Relaxed surfaces of PtZn2Ta4 (P6/mmm)

Miller indices refer to the conventional cell with roughly a = 8.8 Å, c = 5.1 Å. A slab's termination, or an adsorbate's site, needn't be the most stable one. Unless it was free, the lattice is the bulk crystal's, which may come from another functional.

A (21-31) slab (15 Pt, 60 Ta and 30 Zn atoms), relaxed in r2SCAN with the first 37 atoms held:
105
Lattice="10.1421 0 0 1.3721 13.3939 0 0 0 27.237" pbc="T T F"
Pt 9.623 7.859 11.428
Ta 3.286 10.369 11.618
Ta 2.604 1.77 11.845
Ta 10.281 10.699 11.844
Zn 2.031 12.954 11.838
Zn 1.372 6.213 11.874
Ta 9.614 2.119 12.085
Zn 3.236 4.611 12.285
Ta 7.069 7.117 12.451
Pt 5.155 2.982 12.678
Ta 3.921 7.446 12.679
Pt 5.841 9.679 12.678
Ta 7.76 11.912 12.677
Ta 4.612 12.241 12.904
Zn 7.073 1.353 13.071
Ta 0.695 3.845 13.271
Ta 7.705 4.194 13.511
Zn 9.65 6.404 13.517
Ta 1.401 8.659 13.512
Zn 10.309 13.145 13.482
Ta 8.395 8.989 13.738
Pt 2.058 11.499 13.928
Ta 4.492 0.614 14.119
Ta 1.344 0.944 14.344
Zn 3.236 3.199 14.339
Ta 5.181 5.409 14.345
Zn 3.949 9.852 14.375
Ta 2.049 5.758 14.586
Zn 5.814 8.25 14.786
Ta 9.646 10.756 14.952
Ta 8.965 2.157 15.177
Pt 7.732 6.621 15.179
Ta 6.498 11.085 15.18
Pt 8.418 13.318 15.179
Ta 5.817 2.486 15.405
Zn 9.65 4.993 15.572
Ta 3.272 7.484 15.772
Ta 2.918 13.084 7.63
Pt 0.856 2.413 7.717
Zn 3.487 7.6 7.949
Pt 1.629 9.304 7.91
Ta 8.905 0.176 8.002
Ta 2.531 4.63 8.02
Ta 9.605 4.701 8.098
Zn 5.866 12.486 8.243
Zn 5.352 6.049 8.436
Ta 6.611 9.48 8.392
Ta 6.379 1.263 8.711
Ta 3.88 10.385 8.735
Ta 3.178 1.572 8.772
Pt 7.079 4.314 8.963
Ta 0.696 6.675 9.081
Zn 9.488 9.288 9.123
Ta 8.334 11.778 9.331
Zn 8.884 2.512 9.388
Ta 1.292 11.551 9.388
Ta 7.784 7.049 9.47
Zn 0.65 0.998 9.872
Ta 4.474 3.4 9.91
Pt 3.299 6.062 10.089
Ta 1.311 3.774 10.204
Pt 3.985 12.736 10.178
Ta 5.186 8.307 10.293
Ta 1.995 8.555 10.426
Zn 5.918 11.139 10.552
Ta 8.18 0.113 10.768
Ta 5.14 0.524 10.982
Zn 7.071 2.776 11.04
Ta 8.947 5.029 10.983
Zn 7.764 9.543 10.966
Ta 5.774 5.353 11.237
Zn 1.321 3.342 15.956
Ta 10.284 7.771 15.997
Zn 2.061 10.004 16.011
Ta 3.987 12.325 16.047
Ta 11.024 12.685 16.206
Pt 3.24 1.717 16.452
Ta 7.134 4.257 16.598
Ta 3.904 4.578 16.796
Zn 5.781 6.851 16.81
Ta 7.746 9.052 16.822
Zn 5.118 0.08 16.857
Ta 4.654 9.445 17.173
Zn 8.364 11.826 17.235
Ta 7.704 1.264 17.543
Ta 1.324 5.796 17.546
Ta 0.821 0.994 17.567
Pt 9.691 3.657 17.817
Pt 10.375 10.322 17.788
Ta 8.364 6.18 17.902
Zn 2.083 8.548 18.148
Ta 5.184 2.552 18.348
Ta 2.763 11.5 18.307
Ta 5.888 11.257 18.353
Ta 2.302 3.177 18.542
Zn 3.876 6.85 18.539
Zn 3.313 0.359 18.781
Pt 5.828 5.214 18.778
Ta 9.513 8.191 18.891
Ta 10.358 12.677 19.025
Ta 6.521 8.272 19.051
Zn 7.618 3.524 19.311
Ta 6.209 0.043 19.386
Zn 8.273 10.589 19.487
Zn 9.552 1.866 19.637

A (20-21) slab (12 Pt, 48 Ta and 24 Zn atoms), relaxed in r2SCAN with the first 31 atoms held:
84
Lattice="8.7592 0 0 4.3796 12.7318 0 0 0 26.8087" pbc="T T F"
Ta 8.759 7.133 11.219
Ta 7.3 11.771 11.513
Ta 10.218 11.771 11.513
Ta 4.38 3.656 11.787
Pt 2.19 1.846 12.019
Pt 6.569 1.846 12.019
Pt 4.38 8.212 12.019
Ta 8.759 0.037 12.251
Ta 7.3 4.653 12.526
Ta 10.218 4.653 12.526
Ta 8.759 9.291 12.82
Zn 6.6 7.47 13.02
Zn 10.918 7.47 13.02
Zn 4.38 1.072 13.063
Ta 4.38 5.649 13.266
Ta 5.841 10.265 13.542
Ta 11.677 10.265 13.542
Ta 8.759 2.149 13.818
Zn 8.759 6.727 14.021
Zn 2.221 0.329 14.064
Zn 6.538 0.329 14.064
Ta 8.759 11.239 14.265
Ta 2.92 3.145 14.559
Ta 5.839 3.145 14.559
Ta 4.38 7.762 14.834
Pt 2.19 5.952 15.065
Pt 6.569 5.952 15.065
Pt 4.38 12.318 15.065
Ta 8.759 4.143 15.297
Ta 7.3 8.759 15.572
Ta 10.218 8.759 15.572
Ta 3.072 1.951 7.78
Ta 5.687 1.951 7.78
Zn 2.041 4.838 7.866
Zn 6.718 4.838 7.866
Ta 4.379 6.435 8.004
Zn 4.379 11.59 8.033
Ta 8.759 2.595 8.199
Ta 7.25 7.641 8.676
Ta 10.268 7.641 8.675
Ta 8.759 12.13 8.668
Pt 4.38 4.078 8.922
Pt 6.528 10.547 8.998
Pt 10.99 10.547 8.998
Ta 4.38 8.625 9.207
Ta 1.521 0.639 9.539
Ta 7.237 0.64 9.539
Ta 8.759 5.176 9.602
Zn 8.759 9.678 9.944
Zn 2.155 3.427 10.005
Zn 6.604 3.427 10.005
Ta 4.379 1.43 10.264
Ta 2.862 6.206 10.5
Ta 5.896 6.205 10.5
Ta 4.379 10.76 10.748
Zn 8.759 2.677 10.99
Zn 6.606 8.993 11.055
Zn 10.912 8.993 11.055
Ta 4.38 0.733 15.909
Zn 6.601 11.542 16.017
Zn 10.918 11.542 16.017
Zn 4.38 5.121 16.05
Ta 4.38 9.766 16.334
Ta 1.505 1.608 16.578
Ta 7.255 1.608 16.578
Ta 8.759 6.314 16.831
Zn 8.759 10.92 17.103
Zn 2.234 4.466 17.165
Zn 6.525 4.466 17.165
Ta 4.38 2.721 17.446
Ta 2.952 7.199 17.48
Ta 5.807 7.199 17.48
Ta 4.38 11.909 17.883
Pt 8.759 3.71 18.025
Ta 8.76 8.497 18.133
Pt 6.538 10.012 18.089
Pt 10.981 10.012 18.089
Ta 2.847 0.155 18.404
Ta 5.913 0.155 18.404
Ta 4.379 5.082 18.801
Ta 8.759 1.361 19.049
Zn 4.38 9.004 19.036
Zn 2.322 2.861 19.151
Zn 6.437 2.861 19.151

A (21-30) slab (12 Pt, 48 Ta and 24 Zn atoms), relaxed in r2SCAN with the first 35 atoms held:
84
Lattice="5.1126 0 0 0 23.1746 0 0 0 25.925" pbc="T T F"
Ta 2.556 1.104 10.83
Pt 0 4.966 10.829
Ta 2.556 8.828 10.827
Ta 1.344 16.553 10.829
Ta 3.769 16.553 10.829
Zn 0 2.471 11.341
Zn 0 14.106 11.3
Zn 0 0.024 11.812
Ta 2.556 3.861 11.786
Ta 1.315 11.587 11.785
Ta 3.798 11.587 11.785
Ta 2.556 19.311 11.784
Pt 0 9.104 12.262
Pt 0 20.692 12.262
Ta 1.315 6.621 12.74
Ta 3.798 6.621 12.74
Ta 2.556 14.347 12.739
Zn 0 18.185 12.713
Ta 2.556 22.072 12.741
Zn 0 4.103 13.225
Zn 0 15.737 13.184
Ta 1.344 1.655 13.696
Ta 3.769 1.655 13.696
Ta 2.556 9.38 13.697
Pt 0 13.243 13.696
Ta 2.556 17.105 13.695
Zn 0 10.748 14.208
Zn 0 22.382 14.167
Ta 2.556 4.413 14.651
Zn 0 8.3 14.679
Ta 2.556 12.138 14.653
Ta 1.315 19.864 14.652
Ta 3.798 19.864 14.652
Pt 0 5.794 15.13
Pt 0 17.381 15.13
Zn 0 22.245 7.426
Zn 0 10.666 7.492
Ta 1.312 8.283 8.131
Ta 3.8 8.283 8.131
Pt 0 19.905 8.085
Ta 2.556 0.564 8.283
Zn 0 5.75 8.295
Ta 2.556 16.132 8.338
Zn 0 17.352 8.288
Zn 0 14.875 8.816
Ta 2.556 10.999 9.04
Ta 2.556 18.743 8.978
Pt 0 0.859 9.144
Ta 1.313 3.29 9.063
Ta 3.8 3.29 9.063
Pt 0 12.407 9.355
Ta 2.556 6.043 9.763
Zn 0 9.923 9.907
Ta 2.556 13.857 9.914
Ta 1.325 21.509 9.934
Ta 3.788 21.509 9.934
Zn 0 7.421 10.349
Zn 0 18.943 10.399
Zn 0 3.301 15.557
Ta 2.556 7.152 15.586
Ta 1.319 14.901 15.581
Ta 3.794 14.901 15.581
Ta 2.556 22.681 15.577
Zn 0 0.862 15.987
Zn 0 12.388 16.072
Ta 2.556 17.588 16.499
Ta 1.335 9.92 16.582
Ta 3.777 9.92 16.582
Ta 2.556 2.306 16.72
Pt 0 21.488 16.7
Zn 0 7.506 17.235
Zn 0 19.03 17.164
Ta 2.556 20.572 17.265
Ta 1.323 5.014 17.432
Ta 3.789 5.014 17.432
Ta 2.556 12.666 17.406
Zn 0 16.646 17.64
Pt 0 2.571 17.98
Pt 0 14.154 17.961
Ta 2.556 7.674 18.146
Ta 2.556 15.226 18.139
Ta 1.316 0.126 18.241
Ta 3.797 0.126 18.241
Zn 0 11.631 18.429

A (30-32) slab (18 Pt, 72 Ta and 36 Zn atoms), relaxed in r2SCAN with the first 42 atoms held:
126
Lattice="8.7592 0 0 0 21.5736 0 0 0 24.8589" pbc="T T F"
Ta 0 6.314 11.045
Pt 2.19 0.968 11.091
Pt 6.569 0.968 11.091
Ta 4.38 2.792 11.117
Zn 2.159 8.146 11.104
Zn 6.6 8.146 11.104
Ta 4.38 9.983 11.117
Ta 0 13.526 11.065
Zn 2.221 15.363 11.079
Zn 6.538 15.363 11.079
Ta 4.38 17.194 11.137
Ta 0 20.717 11.065
Zn 4.38 0.053 12.016
Ta 1.459 3.675 11.989
Ta 7.3 3.675 11.989
Pt 4.38 7.27 11.99
Ta 1.459 10.864 11.991
Ta 7.3 10.864 11.991
Zn 4.38 14.486 11.965
Ta 1.461 18.057 11.99
Ta 7.298 18.057 11.99
Ta 4.38 18.919 12.843
Ta 0 1.013 12.915
Ta 4.38 4.557 12.863
Zn 2.159 6.393 12.876
Zn 6.6 6.393 12.876
Ta 0 8.225 12.935
Ta 4.38 11.748 12.863
Pt 2.19 13.572 12.889
Pt 6.569 13.572 12.889
Ta 0 15.396 12.915
Zn 2.221 20.75 12.902
Zn 6.538 20.75 12.902
Ta 2.92 1.895 13.789
Ta 5.839 1.895 13.789
Zn 0 5.517 13.762
Ta 2.918 9.087 13.788
Ta 5.841 9.087 13.788
Zn 0 12.657 13.814
Ta 2.92 16.279 13.787
Ta 5.839 16.279 13.787
Pt 0 19.874 13.788
Zn 2.037 4.663 7.508
Zn 6.722 4.663 7.508
Zn 2.088 11.896 7.534
Zn 6.672 11.896 7.534
Ta 0 2.399 7.563
Pt 2.04 19.247 7.636
Pt 6.719 19.247 7.636
Ta 0 9.63 7.658
Ta 4.38 13.38 7.739
Ta 0 16.746 7.661
Ta 4.38 20.521 7.711
Ta 4.38 6.105 7.779
Zn 4.38 10.836 8.381
Zn 4.38 18.001 8.435
Ta 1.438 0.11 8.531
Ta 7.322 0.11 8.531
Pt 4.38 3.675 8.516
Ta 1.441 7.24 8.535
Ta 7.318 7.24 8.535
Ta 1.519 14.411 8.542
Ta 7.24 14.411 8.542
Zn 2.157 2.757 9.219
Zn 6.602 2.757 9.219
Pt 2.198 9.882 9.181
Pt 6.561 9.882 9.181
Zn 2.235 17.123 9.229
Zn 6.524 17.123 9.229
Ta 4.38 0.893 9.298
Ta 0 4.523 9.261
Ta 4.38 8.086 9.313
Ta 0 11.759 9.287
Ta 4.38 15.279 9.266
Ta 0 18.89 9.294
Zn 0 1.942 10.247
Ta 2.876 5.501 10.206
Ta 5.883 5.501 10.206
Ta 2.91 12.695 10.208
Ta 5.849 12.695 10.208
Ta 2.91 19.868 10.205
Ta 5.849 19.868 10.205
Zn 0 9.097 10.311
Pt 0 16.289 10.256
Pt 2.185 4.535 14.648
Pt 6.574 4.535 14.648
Zn 2.224 18.948 14.606
Zn 6.535 18.948 14.606
Ta 0 2.839 14.723
Ta 4.38 6.466 14.657
Ta 0 10.014 14.733
Zn 2.183 11.736 14.665
Zn 6.576 11.736 14.665
Ta 4.38 13.723 14.686
Ta 0 17.165 14.701
Ta 4.38 20.902 14.709
Ta 1.557 7.234 15.531
Ta 7.202 7.234 15.531
Ta 1.528 14.436 15.547
Ta 7.231 14.436 15.547
Zn 4.38 18.059 15.505
Ta 1.608 0.056 15.573
Ta 7.151 0.056 15.573
Zn 4.38 3.592 15.631
Pt 4.38 10.858 15.723
Ta 4.38 8.293 16.394
Ta 0 4.96 16.507
Ta 4.38 15.529 16.542
Pt 2.13 17.189 16.471
Pt 6.629 17.189 16.471
Ta 0 19.198 16.48
Ta 4.38 0.948 16.606
Zn 2.086 10.016 16.558
Zn 6.673 10.016 16.558
Ta 0 12.243 16.553
Zn 2.193 2.854 16.679
Zn 6.567 2.854 16.679
Pt 0 1.526 16.995
Ta 3.072 5.674 17.091
Ta 5.688 5.674 17.091
Ta 3.07 12.855 17.075
Ta 5.69 12.855 17.075
Ta 3.052 19.895 17.064
Ta 5.707 19.895 17.064
Zn 0 8.716 17.188
Zn 0 16.026 17.274

A (0001) slab (18 Pt, 72 Ta and 36 Zn atoms), relaxed in r2SCAN:
126
Lattice="8.7592 0 0 0 15.1714 0 0 0 30.2379" pbc="T T F"
Zn 0 12.97 7.557
Zn 2.214 8.805 7.676
Zn 6.545 8.805 7.676
Zn 4.38 10.077 7.694
Pt 2.201 11.514 7.741
Pt 6.559 11.514 7.741
Zn 2.083 14.235 7.788
Zn 6.676 14.235 7.788
Pt 0 7.403 7.998
Ta 0 0.778 8.475
Ta 4.38 7.23 8.694
Ta 0 10.318 8.656
Ta 4.38 12.894 8.714
Ta 0 4.743 8.775
Ta 4.38 2.643 8.852
Ta 2.957 0.006 10.116
Ta 5.802 0.006 10.116
Ta 1.489 2.533 10.077
Ta 7.27 2.533 10.077
Ta 2.942 4.997 10.097
Ta 5.817 4.997 10.097
Ta 1.547 7.52 10.058
Ta 7.212 7.52 10.058
Ta 1.492 12.578 10.103
Ta 7.267 12.578 10.103
Ta 2.946 10.073 10.157
Ta 5.814 10.073 10.157
Ta 0 15.097 10.916
Ta 4.38 7.583 11.146
Ta 0 5.019 11.218
Ta 0 10.077 11.194
Ta 4.38 12.626 11.224
Ta 4.38 2.506 11.25
Zn 0 2.446 12.544
Pt 0 7.546 12.521
Zn 2.143 1.212 12.565
Zn 6.616 1.212 12.565
Pt 2.188 3.762 12.627
Pt 6.572 3.762 12.627
Zn 4.38 5.069 12.594
Zn 2.231 6.303 12.586
Zn 6.528 6.303 12.586
Zn 2.22 8.787 12.599
Zn 6.539 8.787 12.599
Zn 4.38 10.037 12.636
Pt 2.186 11.337 12.601
Pt 6.573 11.337 12.601
Zn 0 12.649 12.553
Zn 2.156 13.895 12.568
Zn 6.603 13.895 12.568
Pt 4.38 15.14 12.621
Ta 0 10.075 13.841
Ta 0 15.147 13.818
Ta 4.38 2.492 13.888
Ta 0 5.033 13.859
Ta 4.38 7.535 13.948
Ta 4.38 12.604 13.87
Ta 1.452 2.471 15.1
Ta 7.307 2.471 15.1
Ta 2.932 5.04 15.125
Ta 5.828 5.04 15.125
Ta 1.469 7.548 15.111
Ta 7.29 7.548 15.111
Ta 2.928 10.057 15.138
Ta 5.831 10.057 15.138
Ta 1.448 12.626 15.113
Ta 7.311 12.626 15.113
Ta 2.91 15.133 15.127
Ta 5.849 15.133 15.127
Ta 0 10.077 16.35
Ta 0 15.121 16.29
Ta 4.38 2.489 16.397
Ta 0 5.019 16.368
Ta 4.38 7.561 16.42
Ta 4.38 12.619 16.379
Zn 2.159 1.201 17.639
Zn 6.6 1.201 17.639
Zn 0 2.451 17.602
Pt 2.193 3.751 17.637
Pt 6.566 3.751 17.637
Pt 0 7.554 17.617
Pt 2.192 11.348 17.61
Pt 6.567 11.348 17.61
Zn 0 12.655 17.644
Zn 4.38 5.064 17.685
Zn 2.223 6.309 17.67
Zn 6.536 6.309 17.67
Zn 2.236 8.797 17.673
Zn 6.523 8.797 17.673
Zn 4.38 10.032 17.694
Zn 2.148 13.888 17.651
Zn 6.611 13.888 17.651
Pt 4.38 15.132 17.717
Ta 4.38 2.491 19.044
Ta 0 5.04 19.014
Ta 0 10.091 18.988
Ta 4.38 12.605 19.02
Ta 0 15.169 19.092
Ta 4.38 7.511 19.321
Ta 1.434 2.487 20.081
Ta 7.325 2.487 20.081
Ta 2.888 4.992 20.135
Ta 5.871 4.992 20.135
Ta 1.422 7.592 20.122
Ta 7.337 7.592 20.122
Ta 1.437 12.582 20.141
Ta 7.322 12.582 20.141
Ta 2.891 10.119 20.161
Ta 5.868 10.119 20.161
Ta 2.833 15.105 20.18
Ta 5.926 15.105 20.18
Ta 0 10.228 21.385
Ta 0 5.308 21.524
Ta 4.38 12.329 21.463
Ta 0 14.815 21.544
Ta 4.38 2.732 21.582
Ta 4.38 8.363 21.762
Pt 4.38 14.989 22.24
Zn 2.296 6.65 22.45
Zn 6.463 6.65 22.45
Zn 0 2.491 22.544
Pt 2.179 3.928 22.497
Pt 6.58 3.928 22.497
Zn 2.166 1.219 22.562
Zn 6.593 1.219 22.562
Zn 4.38 5.385 22.681

A (10-11) slab (18 Pt, 72 Ta and 36 Zn atoms), relaxed in r2SCAN:
126
Lattice="10.1421 0 0 2.5773 15.8009 0 0 0 27.6188" pbc="T T F"
Ta 5.464 2.62 7.926
Ta 11.841 10.52 7.897
Pt 4.841 12.026 7.918
Zn 8.337 1.67 8.236
Zn 6.516 5.45 8.239
Zn 4.559 9.435 8.156
Zn 2.654 13.435 8.154
Ta 3.671 0.329 8.413
Ta 2.541 2.684 8.447
Ta 8.906 10.546 8.417
Ta 0.649 0.337 8.541
Ta 7.015 8.187 8.546
Ta 10.03 8.192 8.453
Zn 4.504 6.998 8.813
Zn 10.872 14.93 8.832
Ta 1.687 5.669 9.25
Ta 8.145 13.603 9.179
Pt 10.729 12.436 9.349
Pt 6.268 0.545 9.356
Pt 4.369 4.54 9.397
Pt 2.497 8.467 9.387
Ta 6.5 11.009 9.628
Ta 5.09 13.965 9.622
Ta 10.207 3.177 9.663
Ta 8.871 5.955 9.666
Ta 7.04 3.373 9.921
Ta 3.231 11.253 9.882
Zn 4.514 2.161 10.442
Zn 10.865 10.057 10.433
Ta 1.869 0.916 10.624
Ta 8.236 8.778 10.628
Ta 8.958 1.042 10.995
Ta 6.43 6.326 11.009
Ta 5.17 8.925 11.005
Ta 2.626 14.229 10.993
Zn 2.609 3.651 11.083
Zn 10.843 7.646 11.081
Zn 8.978 11.548 11.06
Zn 7.057 15.551 11.063
Ta 3.24 6.408 11.306
Ta 9.579 14.296 11.309
Pt 6.996 13.059 11.585
Pt 10.824 5.184 11.696
Ta 8.279 3.963 12.013
Ta 4.471 11.852 12.012
Ta 6.416 1.433 12.348
Ta 5.142 4.098 12.355
Ta 2.633 9.331 12.356
Ta 11.495 11.998 12.353
Zn 5.18 14.65 12.447
Zn 0.735 2.751 12.459
Zn 8.965 6.748 12.462
Zn 7.097 10.65 12.453
Ta 3.257 1.558 12.825
Ta 9.617 9.461 12.823
Zn 0.722 0.347 13.119
Zn 7.083 8.246 13.125
Ta 4.478 6.998 13.404
Ta 10.845 14.905 13.381
Pt 8.937 1.851 13.809
Ta 2.6 4.502 13.827
Pt 7.046 5.801 13.819
Ta 1.36 7.096 13.828
Pt 5.155 9.751 13.809
Ta 8.949 12.406 13.791
Pt 3.263 13.701 13.8
Ta 7.709 15.001 13.792
Ta 9.606 4.598 14.237
Ta 5.831 12.504 14.215
Zn 7.01 3.355 14.5
Zn 3.226 11.257 14.494
Ta 4.474 2.144 14.794
Ta 10.834 10.041 14.796
Zn 6.997 0.95 15.16
Zn 5.129 4.852 15.172
Zn 3.212 8.852 15.166
Zn 11.487 12.755 15.156
Ta 1.315 2.269 15.27
Ta 8.956 7.505 15.266
Ta 7.677 10.171 15.263
Ta 5.168 15.404 15.264
Ta 5.838 7.651 15.606
Ta 12.172 15.539 15.606
Pt 9.627 14.319 15.923
Pt 3.313 6.443 16.034
Ta 10.872 5.207 16.309
Ta 7.069 13.094 16.313
Zn 5.123 0.051 16.535
Zn 9.608 11.856 16.537
Ta 8.916 2.66 16.623
Zn 3.252 3.952 16.556
Ta 7.683 5.273 16.626
Zn 1.331 7.955 16.559
Ta 5.139 10.577 16.614
Ta 3.879 13.176 16.61
Ta 5.863 2.786 16.995
Ta 2.073 10.724 16.991
Zn 3.218 1.541 17.177
Zn 9.586 9.445 17.186
Ta 0.692 0.328 17.698
Ta 7.078 8.249 17.737
Ta 7.667 0.524 17.956
Ta 5.219 5.538 17.997
Ta 3.809 8.494 17.991
Ta 11.58 13.547 17.953
Pt 7.812 11.036 18.232
Pt 5.941 14.962 18.222
Pt 1.464 3.156 18.263
Pt 9.722 7.066 18.27
Ta 2.164 5.899 18.44
Ta 8.622 13.833 18.369
Zn 9.579 4.572 18.787
Zn 5.805 12.505 18.806
Ta 7.082 3.365 19.078
Ta 3.294 11.316 19.073
Ta 5.191 1.018 19.172
Ta 4.061 3.372 19.206
Ta 11.546 8.957 19.201
Ta 10.421 11.31 19.166
Zn 9.537 2.031 19.383
Zn 3.793 14.052 19.38
Zn 7.655 6.067 19.465
Zn 5.75 10.067 19.463
Ta 2.268 1.082 19.693
Pt 5.469 7.477 19.7
Ta 8.61 8.982 19.722
